Relaxed structures: amorphous B0.5Hf0.5O1.27N0.32 on GaN

The learned potential PET-MAD made the insulator by melting and quenching. DFT then relaxed each cell, the stacks only partly.

A periodic stack with two interfaces, and hydrogen caps where the channel is cut (B23Ga120H18Hf23N137O64), relaxed in r2SCAN:
385
Lattice="9.5674 5.5237 0 -9.5674 5.5237 0 0 0 44.964" pbc="T T T"
Ga -1.611 2.771 0
Ga -6.37 5.462 0.043
Ga -0.054 5.597 0.007
Ga 1.5 8.327 0.001
Ga 1.578 2.831 0.069
Ga 6.415 5.507 0.101
Ga -1.618 8.207 0.096
N 3.177 1.853 0.536
N -0.002 1.885 0.648
N -4.729 4.596 0.597
N -1.618 4.631 0.567
N 4.759 4.631 0.597
N 3.174 7.44 0.557
N -1.543 10.091 0.607
N -3.182 1.841 0.714
N -7.992 4.63 0.665
N 1.567 4.655 0.69
N -3.298 7.381 0.662
N 0.013 7.361 0.748
Ga -3.192 1.85 2.62
Ga -0.005 1.846 2.599
Ga 3.193 1.843 2.565
Ga -4.765 4.596 2.553
Ga -1.603 4.611 2.56
Ga 1.588 4.616 2.615
Ga 4.777 4.602 2.584
Ga -3.213 7.356 2.593
Ga 0.009 7.361 2.645
Ga 3.19 7.384 2.554
Ga -1.578 10.12 2.589
Ga 1.589 10.128 2.6
N 0 0 3.237
N -4.784 2.762 3.237
N -1.595 2.762 3.237
N 1.595 2.762 3.237
N 4.784 2.762 3.237
N -6.378 5.524 3.237
N -3.189 5.524 3.237
N 0 5.524 3.237
N 3.189 5.524 3.237
N 6.378 5.524 3.237
N -1.595 8.286 3.237
N 1.595 8.286 3.237
Ga 0 0 5.194
Ga -4.784 2.762 5.194
Ga -1.595 2.762 5.194
Ga 1.595 2.762 5.194
Ga 4.784 2.762 5.194
Ga -6.378 5.524 5.194
Ga -3.189 5.524 5.194
Ga 0 5.524 5.194
Ga 3.189 5.524 5.194
Ga 6.378 5.524 5.194
Ga -1.595 8.286 5.194
Ga 1.595 8.286 5.194
N -3.189 1.841 5.834
N 0 1.841 5.834
N 3.189 1.841 5.834
N -7.973 4.603 5.834
N -4.784 4.603 5.834
N -1.595 4.603 5.834
N 1.595 4.603 5.834
N 4.784 4.603 5.834
N 7.973 4.603 5.834
N -3.189 7.365 5.834
N 0 7.365 5.834
N 3.189 7.365 5.834
Ga -3.189 1.841 7.792
Ga 0 1.841 7.792
Ga 3.189 1.841 7.792
Ga -7.973 4.603 7.792
Ga -4.784 4.603 7.792
Ga -1.595 4.603 7.792
Ga 1.595 4.603 7.792
Ga 4.784 4.603 7.792
Ga 7.973 4.603 7.792
Ga -3.189 7.365 7.792
Ga 0 7.365 7.792
Ga 3.189 7.365 7.792
N 0 0 8.432
N -4.784 2.762 8.432
N -1.595 2.762 8.432
N 1.595 2.762 8.432
N 4.784 2.762 8.432
N -6.378 5.524 8.432
N -3.189 5.524 8.432
N 0 5.524 8.432
N 3.189 5.524 8.432
N 6.378 5.524 8.432
N -1.595 8.286 8.432
N 1.595 8.286 8.432
Ga 0 0 10.389
Ga -4.784 2.762 10.389
Ga -1.595 2.762 10.389
Ga 1.595 2.762 10.389
Ga 4.784 2.762 10.389
Ga -6.378 5.524 10.389
Ga -3.189 5.524 10.389
Ga 0 5.524 10.389
Ga 3.189 5.524 10.389
Ga 6.378 5.524 10.389
Ga -1.595 8.286 10.389
Ga 1.595 8.286 10.389
N -3.189 1.841 11.029
N 0 1.841 11.029
N 3.189 1.841 11.029
N -7.973 4.603 11.029
N -4.784 4.603 11.029
N -1.595 4.603 11.029
N 1.595 4.603 11.029
N 4.784 4.603 11.029
N 7.973 4.603 11.029
N -3.189 7.365 11.029
N 0 7.365 11.029
N 3.189 7.365 11.029
H -3.189 1.841 12.049
H 0 1.841 12.049
H 3.189 1.841 12.049
H -7.973 4.603 12.049
H -1.595 4.603 12.049
H 4.784 4.603 12.049
H -3.189 7.365 12.049
H 0 7.365 12.049
H 3.189 7.365 12.049
H -3.189 1.841 16.009
H 0 1.841 16.009
H 3.189 1.841 16.009
H -7.973 4.603 16.009
H -1.595 4.603 16.009
H 4.784 4.603 16.009
H -3.189 7.365 16.009
H 0 7.365 16.009
H 3.189 7.365 16.009
N -3.189 1.841 17.029
N 0 1.841 17.029
N 3.189 1.841 17.029
N -7.973 4.603 17.029
N -4.784 4.603 17.029
N -1.595 4.603 17.029
N 1.595 4.603 17.029
N 4.784 4.603 17.029
N 7.973 4.603 17.029
N -3.189 7.365 17.029
N 0 7.365 17.029
N 3.189 7.365 17.029
Ga 0 0 17.669
Ga -4.784 2.762 17.669
Ga -1.595 2.762 17.669
Ga 1.595 2.762 17.669
Ga 4.784 2.762 17.669
Ga -6.378 5.524 17.669
Ga -3.189 5.524 17.669
Ga 0 5.524 17.669
Ga 3.189 5.524 17.669
Ga 6.378 5.524 17.669
Ga -1.595 8.286 17.669
Ga 1.595 8.286 17.669
N 0 0 19.626
N -4.784 2.762 19.626
N -1.595 2.762 19.626
N 1.595 2.762 19.626
N 4.784 2.762 19.626
N -6.378 5.524 19.626
N -3.189 5.524 19.626
N 0 5.524 19.626
N 3.189 5.524 19.626
N 6.378 5.524 19.626
N -1.595 8.286 19.626
N 1.595 8.286 19.626
Ga -3.189 1.841 20.266
Ga 0 1.841 20.266
Ga 3.189 1.841 20.266
Ga -7.973 4.603 20.266
Ga -4.784 4.603 20.266
Ga -1.595 4.603 20.266
Ga 1.595 4.603 20.266
Ga 4.784 4.603 20.266
Ga 7.973 4.603 20.266
Ga -3.189 7.365 20.266
Ga 0 7.365 20.266
Ga 3.189 7.365 20.266
N -3.189 1.841 22.223
N 0 1.841 22.223
N 3.189 1.841 22.223
N -7.973 4.603 22.223
N -4.784 4.603 22.223
N -1.595 4.603 22.223
N 1.595 4.603 22.223
N 4.784 4.603 22.223
N 7.973 4.603 22.223
N -3.189 7.365 22.223
N 0 7.365 22.223
N 3.189 7.365 22.223
Ga 0 0 22.863
Ga -4.784 2.762 22.863
Ga -1.595 2.762 22.863
Ga 1.595 2.762 22.863
Ga 4.784 2.762 22.863
Ga -6.378 5.524 22.863
Ga -3.189 5.524 22.863
Ga 0 5.524 22.863
Ga 3.189 5.524 22.863
Ga 6.378 5.524 22.863
Ga -1.595 8.286 22.863
Ga 1.595 8.286 22.863
N 0 0 24.82
N -4.784 2.762 24.82
N -1.595 2.762 24.82
N 1.595 2.762 24.82
N 4.784 2.762 24.82
N -6.378 5.524 24.82
N -3.189 5.524 24.82
N 0 5.524 24.82
N 3.189 5.524 24.82
N 6.378 5.524 24.82
N -1.595 8.286 24.82
N 1.595 8.286 24.82
Ga -1.591 4.597 25.442
Ga -1.597 10.124 25.427
Ga -0.008 1.845 25.481
Ga -7.964 4.61 25.486
Ga -4.781 4.577 25.496
Ga 1.612 4.604 25.46
Ga 4.774 4.611 25.469
Ga -6.374 7.35 25.474
Ga -3.197 7.376 25.466
Ga 0.01 7.374 25.497
Ga 3.195 7.364 25.512
Ga 6.363 7.363 25.477
N -1.596 10.083 27.336
N -4.688 4.498 27.431
N -1.566 4.582 27.397
N 1.626 4.585 27.394
N 4.755 4.618 27.398
N -7.955 4.652 27.425
N -6.378 7.31 27.399
N 6.352 7.319 27.409
N -3.201 7.38 27.443
N -0.046 1.855 27.481
N 0.025 7.364 27.515
N 3.17 7.35 27.464
Ga -1.691 2.748 28.033
Ga 1.613 2.733 28.013
Ga -3.158 5.518 27.953
Ga 0.037 5.468 27.991
Ga 6.369 5.481 27.985
Ga -1.603 8.267 28.041
Ga -0.006 11.031 27.991
Ga 4.722 2.75 28.084
Ga 1.661 8.365 28.13
Ga -6.214 5.473 28.183
Ga 3.175 5.52 28.154
Ga 4.735 8.19 28.306
O -6.354 3.98 29.435
O -5.138 6.309 29.641
O 1.854 2.796 29.801
O 4.615 3.48 29.798
O 6.838 5.162 29.818
O -0.309 10.635 29.789
O -2.274 2.966 29.913
O 0.051 5.218 29.855
O -2.873 5.582 29.863
B -1.5 10.04 29.906
O -1.757 8.638 30.003
N 3.062 5.692 30.116
N 5.116 7.311 30.051
O 1.436 8.283 30.166
B -4.181 5.713 30.39
B 2.36 9.346 30.487
B -3.145 2.043 30.595
B 4.352 6.239 30.675
Hf 2.972 3.579 31.099
Hf -1.444 4.6 31.101
Hf 1.324 6.444 31.086
Hf 6.009 3.595 31.264
O -7.19 4.565 31.607
O -4.337 5.272 31.65
O -0.407 2.747 31.703
O -0.672 6.511 31.791
N 6.965 6.98 31.82
N 4.825 5.544 31.895
B -1.259 1.646 32.126
O -5.087 7.97 32.115
B 0.596 1.883 32.336
O 1.923 1.931 32.303
O 1.502 4.643 32.288
Hf -6.019 6.015 32.435
O 6.955 4.59 32.644
B 6.222 5.83 32.598
O 2.153 7.314 32.716
O -0.289 0.931 32.83
N -1.843 5.04 33.142
B -1.165 6.326 33.102
O -4.463 2.87 33.529
B 1.692 4.449 33.696
Hf 3.894 6.72 33.83
B -3.359 2.306 34.078
N -0.896 7.251 34.121
O 2.757 5.063 34.219
N 6.066 6.331 34.192
O -5.888 5.552 34.276
Hf 1.072 8.064 34.312
O 0.802 3.657 34.399
B -1.984 4.358 34.366
N -2.211 2.964 34.649
O 1.208 9.878 34.854
N 2.977 7.882 35.311
O -1.463 4.949 35.6
Hf -6.582 4.495 35.784
O -0.445 0.988 35.95
Hf -0.413 3.111 35.865
Hf 7.031 5.599 35.855
O 5.552 4.277 36.074
Hf -1.297 6.924 36.082
O 0.658 7.214 36.165
O -1.807 9.136 36.22
B -3.183 8.774 36.278
N -3.398 7.382 36.485
B -4.268 6.407 36.649
O -4.908 5.351 36.817
B 0.43 0.534 36.943
O 3.064 5.287 36.901
O -7.793 5.863 36.959
O 1.135 3.688 37.256
Hf 2.313 7.155 37.254
B 2.072 4.676 37.572
O 3.356 8.807 37.714
O 6.542 6.278 37.763
O -1.192 3.037 37.968
O -0.827 6.127 38.097
O -0.102 0.524 38.211
O 1.689 5.373 38.714
O 4.697 3.692 38.758
O -6.048 7.161 38.797
N 0.781 7.944 38.758
B -0.121 6.868 39.045
Hf -0.05 4.306 39.117
Hf 1.695 1.026 39.313
Hf -1.649 1.512 39.267
Hf 5.379 5.423 39.283
B 4.283 2.572 39.361
B 0.77 9.055 39.623
O 3.872 6.747 39.714
Hf 3.591 8.907 39.689
N -7.709 4.508 39.765
O 7.302 4.854 39.865
O 1.118 2.955 40.077
O -0.285 6.261 40.326
O 6.234 7.307 40.425
O -0.228 0.881 40.596
O -1.31 3.448 40.624
N -4.634 4.623 40.592
B -1.637 9.402 40.636
O -4.883 7.897 40.717
N -0.176 9.197 40.753
O 4.854 4.69 41.318
O -7.168 6.458 41.307
O -2.298 8.455 41.358
O 2.794 8.283 41.528
Hf -3.136 3.602 41.636
B 4.888 3.378 41.719
Hf -5.167 6.083 41.886
Hf 3.908 6.627 41.853
Hf 1.493 10.116 41.931
Hf 0.096 2.223 41.958
Hf -0.557 7.452 42.029
O -3.516 5.237 42.937
N -1.769 2.468 43.048
B 1.516 4.838 43.015
O 0.298 5.514 43.041
N 5.301 7.752 42.996
O -4.787 8.25 42.95
O 0.437 0.474 43.134
O 1.406 3.413 43.146
N 2.749 5.538 43.077
B 6.642 7.058 43.085
O -6.353 5.05 43.196
O 0.761 8.587 43.238
O 6.721 5.724 43.259
O -1.685 7.126 43.583
Ga -3.159 5.598 44.784
Ga 0.025 0.053 44.916
Ga -4.73 2.759 44.867
Ga 4.769 2.816 44.879
Ga 3.151 5.577 44.955

A periodic stack with two interfaces, and hydrogen caps where the channel is cut (B23Ga120H18Hf23N137O64), relaxed in r2SCAN:
385
Lattice="9.5674 5.5237 0 -9.5674 5.5237 0 0 0 46.2423" pbc="T T T"
Ga -4.774 8.246 0.025
Ga 4.757 8.254 -0.002
Ga 1.564 8.352 0.046
Ga -0.006 0.081 0.128
Ga -1.651 2.809 0.065
Ga 3.202 5.469 0.121
Ga 6.346 5.512 0.07
Ga -1.576 8.312 0.061
N 1.581 4.55 0.593
N -4.729 4.594 0.599
N -7.967 4.673 0.644
N -1.54 4.67 0.617
N -6.391 7.336 0.61
N -0.04 1.912 0.684
N 4.787 4.557 0.701
N 7.983 4.64 0.682
N 3.153 7.346 0.665
N -3.163 7.375 0.673
N 0.009 7.376 0.66
N 6.344 7.354 0.662
Ga 3.183 1.837 2.565
Ga -0.001 1.861 2.613
Ga -7.965 4.615 2.602
Ga -4.774 4.606 2.565
Ga -1.587 4.623 2.578
Ga 1.583 4.587 2.57
Ga 4.786 4.592 2.627
Ga 7.972 4.606 2.619
Ga -3.188 7.365 2.6
Ga 0.001 7.361 2.6
Ga 3.186 7.364 2.604
Ga 6.37 7.364 2.605
N 0 0 3.237
N -4.784 2.762 3.237
N -1.595 2.762 3.237
N 1.595 2.762 3.237
N 4.784 2.762 3.237
N -6.378 5.524 3.237
N -3.189 5.524 3.237
N 0 5.524 3.237
N 3.189 5.524 3.237
N 6.378 5.524 3.237
N -1.595 8.286 3.237
N 1.595 8.286 3.237
Ga 0 0 5.194
Ga -4.784 2.762 5.194
Ga -1.595 2.762 5.194
Ga 1.595 2.762 5.194
Ga 4.784 2.762 5.194
Ga -6.378 5.524 5.194
Ga -3.189 5.524 5.194
Ga 0 5.524 5.194
Ga 3.189 5.524 5.194
Ga 6.378 5.524 5.194
Ga -1.595 8.286 5.194
Ga 1.595 8.286 5.194
N -3.189 1.841 5.835
N 0 1.841 5.835
N 3.189 1.841 5.835
N -7.973 4.603 5.835
N -4.784 4.603 5.835
N -1.595 4.603 5.835
N 1.595 4.603 5.835
N 4.784 4.603 5.835
N 7.973 4.603 5.835
N -3.189 7.365 5.835
N 0 7.365 5.835
N 3.189 7.365 5.835
Ga -3.189 1.841 7.792
Ga 0 1.841 7.792
Ga 3.189 1.841 7.792
Ga -7.973 4.603 7.792
Ga -4.784 4.603 7.792
Ga -1.595 4.603 7.792
Ga 1.595 4.603 7.792
Ga 4.784 4.603 7.792
Ga 7.973 4.603 7.792
Ga -3.189 7.365 7.792
Ga 0 7.365 7.792
Ga 3.189 7.365 7.792
N 0 0 8.432
N -4.784 2.762 8.432
N -1.595 2.762 8.432
N 1.595 2.762 8.432
N 4.784 2.762 8.432
N -6.378 5.524 8.432
N -3.189 5.524 8.432
N 0 5.524 8.432
N 3.189 5.524 8.432
N 6.378 5.524 8.432
N -1.595 8.286 8.432
N 1.595 8.286 8.432
Ga 0 0 10.389
Ga -4.784 2.762 10.389
Ga -1.595 2.762 10.389
Ga 1.595 2.762 10.389
Ga 4.784 2.762 10.389
Ga -6.378 5.524 10.389
Ga -3.189 5.524 10.389
Ga 0 5.524 10.389
Ga 3.189 5.524 10.389
Ga 6.378 5.524 10.389
Ga -1.595 8.286 10.389
Ga 1.595 8.286 10.389
N -3.189 1.841 11.029
N 0 1.841 11.029
N 3.189 1.841 11.029
N -7.973 4.603 11.029
N -4.784 4.603 11.029
N -1.595 4.603 11.029
N 1.595 4.603 11.029
N 4.784 4.603 11.029
N 7.973 4.603 11.029
N -3.189 7.365 11.029
N 0 7.365 11.029
N 3.189 7.365 11.029
H -3.189 1.841 12.049
H 0 1.841 12.049
H 3.189 1.841 12.049
H -7.973 4.603 12.049
H -1.595 4.603 12.049
H 4.784 4.603 12.049
H -3.189 7.365 12.049
H 0 7.365 12.049
H 3.189 7.365 12.049
H -3.189 1.841 16.009
H 0 1.841 16.009
H 3.189 1.841 16.009
H -7.973 4.603 16.009
H -1.595 4.603 16.009
H 4.784 4.603 16.009
H -3.189 7.365 16.009
H 0 7.365 16.009
H 3.189 7.365 16.009
N -3.189 1.841 17.029
N 0 1.841 17.029
N 3.189 1.841 17.029
N -7.973 4.603 17.029
N -4.784 4.603 17.029
N -1.595 4.603 17.029
N 1.595 4.603 17.029
N 4.784 4.603 17.029
N 7.973 4.603 17.029
N -3.189 7.365 17.029
N 0 7.365 17.029
N 3.189 7.365 17.029
Ga 0 0 17.669
Ga -4.784 2.762 17.669
Ga -1.595 2.762 17.669
Ga 1.595 2.762 17.669
Ga 4.784 2.762 17.669
Ga -6.378 5.524 17.669
Ga -3.189 5.524 17.669
Ga 0 5.524 17.669
Ga 3.189 5.524 17.669
Ga 6.378 5.524 17.669
Ga -1.595 8.286 17.669
Ga 1.595 8.286 17.669
N 0 0 19.626
N -4.784 2.762 19.626
N -1.595 2.762 19.626
N 1.595 2.762 19.626
N 4.784 2.762 19.626
N -6.378 5.524 19.626
N -3.189 5.524 19.626
N 0 5.524 19.626
N 3.189 5.524 19.626
N 6.378 5.524 19.626
N -1.595 8.286 19.626
N 1.595 8.286 19.626
Ga -3.189 1.841 20.266
Ga 0 1.841 20.266
Ga 3.189 1.841 20.266
Ga -7.973 4.603 20.266
Ga -4.784 4.603 20.266
Ga -1.595 4.603 20.266
Ga 1.595 4.603 20.266
Ga 4.784 4.603 20.266
Ga 7.973 4.603 20.266
Ga -3.189 7.365 20.266
Ga 0 7.365 20.266
Ga 3.189 7.365 20.266
N -3.189 1.841 22.223
N 0 1.841 22.223
N 3.189 1.841 22.223
N -7.973 4.603 22.223
N -4.784 4.603 22.223
N -1.595 4.603 22.223
N 1.595 4.603 22.223
N 4.784 4.603 22.223
N 7.973 4.603 22.223
N -3.189 7.365 22.223
N 0 7.365 22.223
N 3.189 7.365 22.223
Ga 0 0 22.863
Ga -4.784 2.762 22.863
Ga -1.595 2.762 22.863
Ga 1.595 2.762 22.863
Ga 4.784 2.762 22.863
Ga -6.378 5.524 22.863
Ga -3.189 5.524 22.863
Ga 0 5.524 22.863
Ga 3.189 5.524 22.863
Ga 6.378 5.524 22.863
Ga -1.595 8.286 22.863
Ga 1.595 8.286 22.863
N 0 0 24.82
N -4.784 2.762 24.82
N -1.595 2.762 24.82
N 1.595 2.762 24.82
N 4.784 2.762 24.82
N -6.378 5.524 24.82
N -3.189 5.524 24.82
N 0 5.524 24.82
N 3.189 5.524 24.82
N 6.378 5.524 24.82
N -1.595 8.286 24.82
N 1.595 8.286 24.82
Ga 3.189 1.851 25.425
Ga -1.597 4.588 25.43
Ga 1.603 4.603 25.432
Ga 4.771 4.615 25.441
Ga -0.007 1.847 25.502
Ga -4.768 4.607 25.485
Ga -3.178 7.369 25.466
Ga -0.006 7.378 25.538
Ga 3.193 7.361 25.456
Ga 6.38 7.361 25.455
Ga -1.596 10.112 25.487
Ga 1.587 10.117 25.466
N 3.191 1.86 27.34
N -1.597 4.546 27.334
N 1.611 4.598 27.332
N 4.721 4.627 27.363
N 6.37 7.346 27.387
N -3.176 7.379 27.401
N 3.229 7.362 27.385
N -1.602 10.094 27.418
N 1.591 10.1 27.425
N -0.025 1.845 27.505
N -4.732 4.622 27.493
N 0.009 7.37 27.576
Ga 4.775 2.787 27.911
Ga -6.38 5.56 27.948
Ga 0.023 5.443 27.973
Ga 6.325 5.508 28.021
Ga -3.071 5.559 28.037
Ga 4.809 8.267 28.018
Ga -0.023 11.017 28.035
Ga -1.65 2.769 28.109
Ga 1.599 2.798 28.057
Ga 3.138 5.519 28.067
Ga 1.688 8.263 28.127
Ga -1.633 8.289 28.286
O -0.051 4.838 29.688
O -6.64 5.815 29.736
O -2.29 5.764 29.742
O 2.027 2.94 29.79
O 4.924 3.04 29.806
O -2.208 2.468 29.929
N 6.299 5.144 29.854
O 2.742 5.781 29.861
O 4.883 8.212 29.947
O -0.071 10.872 29.937
B 6.214 3.729 30.005
N 2.265 8.284 30.032
N -2.208 8.4 30.152
B -1.049 5.423 30.344
B 2.655 6.912 30.524
Hf 3.34 2.064 30.831
B -3.362 2.825 30.785
B 3.692 8.455 30.776
Hf -7.965 4.708 30.919
Hf 7.717 6.097 30.956
O -3.446 4.176 31.287
B -4.603 4.872 31.414
O -4.561 6.232 31.411
O -5.81 4.176 31.502
O -0.933 5.934 31.615
Hf -2.573 6.963 31.636
O 3.446 7.277 31.675
O 6.252 7.395 31.893
O -0.396 1.798 32.01
O -7.696 6.536 31.959
O 3.808 3.007 32.512
B 0.792 1.526 32.62
O 0.788 9.608 32.555
O 7.652 5.383 32.804
O -2.132 8.319 33.097
B 3.622 4.058 33.343
O 4.616 5.047 33.269
Hf 4.805 7.233 33.562
O -3.2 5.722 33.668
O -1.934 3.686 33.779
B -3.13 4.328 33.757
Hf -1.463 1.826 33.903
O -4.311 3.64 33.936
Hf -0.35 8.844 33.919
O 0.739 1.725 33.978
Hf 6.353 4.404 34.166
O 2.686 4.037 34.314
O -6.282 6.161 34.712
N 6.308 6.519 34.778
B 2.01 7.275 34.95
N 0.732 7.523 34.869
N 3.343 7.039 35.059
Hf -4.403 6.312 35.227
O -1.336 10.052 35.212
Hf 2.366 2.295 35.259
O -3.455 8.158 35.304
O -1.036 1.879 35.925
O 4.068 2.479 36.301
O 5.415 4.61 36.306
B 5.323 3.133 36.493
O -3.617 5.282 36.657
Hf 7.418 5.782 36.666
O 1.139 2.37 36.797
B -0.033 1.743 36.92
Hf 4.128 6.419 36.85
O 2.602 5.31 37.654
O 6.02 6.759 37.767
O -3.767 8.211 37.807
N -0.429 0.781 37.889
O 3.571 8.004 37.865
O -1.922 9.671 38.058
B 1.554 5.43 38.386
Hf -2.979 4.892 38.468
B -3.004 8.987 38.611
O -1.801 3.38 38.814
B 4.244 8.294 39.033
N 0.491 5.571 39.147
N -4.383 3.816 39.247
Hf -0.525 10.525 39.319
Hf -3.011 2.019 39.567
O -6.069 6.628 39.776
O -7.93 4.982 39.872
O -2.571 6.318 39.949
O 0.002 8.424 39.909
N 4.412 7.193 39.996
N -3.305 9.076 40.006
N 7.48 5.812 40.327
B -7.142 6.042 40.377
Hf -0.537 6.59 40.425
Hf -4.413 7.31 40.68
B 6.722 4.669 40.757
B 3.96 7.258 41.293
Hf 1.335 8.992 41.363
O -7.528 6.396 41.657
O 4.042 3.017 41.952
N 3.333 8.471 41.978
O -4.934 5.857 42.079
N 0.883 6.979 42.128
O 6.481 4.6 42.152
O 3.992 6.154 42.167
O -0.091 9.984 42.159
O -2.994 3.208 42.393
O -1.162 5.812 42.588
O -3.007 7.38 42.587
O -0.812 2.204 42.951
Hf -4.793 4.074 43.017
B 0.122 6.262 43.098
Hf 4.726 4.545 43.214
B -2.32 6.277 43.162
Hf -6.496 7.063 43.187
B -2.004 2.858 43.296
Hf 8.042 4.667 43.497
Hf 2.628 7.122 43.612
B 0.113 1.724 43.886
B -3.748 7.262 43.867
N 1.396 2.244 44.251
O -6.067 5.389 44.32
O 0.556 5.932 44.339
N -3.12 6.001 44.312
N -4.731 8.139 44.353
O 4.403 8.152 44.426
O -0.37 0.524 44.527
O 6.259 5.294 44.476
O 3.333 5.372 44.506
O 1.645 8.529 44.489
O -1.426 8.57 44.491
O -2.196 3.184 44.598
Ga 1.571 2.699 46.123
Ga -6.334 5.49 46.175
Ga -3.128 5.552 46.185
Ga 0.064 5.572 46.185
